Relaxed structures from a DFT study of gaseous NbF2Cl2; name: dichlorodifluoroniobium

They can include metastable forms and fragments. An ion may have rearranged or come apart. Learned potentials proposed many of the starting structures.

The neutral form of NbF2Cl2 (2 Cl, 2 F and 1 Nb atoms, doublet), relaxed in ωB97X-D3(BJ):
5
pbc="F F F"
Nb -0.135 -0.143 -0.03
F 0.508 -1.741 -0.705
F -1.883 0.294 0.397
Cl 0.485 1.418 -1.567
Cl 1.025 0.172 1.904

The cation of NbF2Cl2 (2 Cl, 2 F and 1 Nb atoms, charge +1, singlet), relaxed in ωB97X-D3(BJ):
5
pbc="F F F"
Nb -0.069 -0.073 -0.013
F 0.279 -1.718 -0.636
F -1.818 0.117 0.335
Cl 0.531 1.409 -1.5
Cl 1.077 0.266 1.814

The anion of NbF2Cl2 (2 Cl, 2 F and 1 Nb atoms, charge -1, triplet), relaxed in ωB97X-D3(BJ):
5
pbc="F F F"
Nb -0.106 -0.119 -0.027
F 0.377 -1.912 -0.622
F -2.037 0.023 0.208
Cl 0.704 1.554 -1.555
Cl 1.063 0.455 1.996
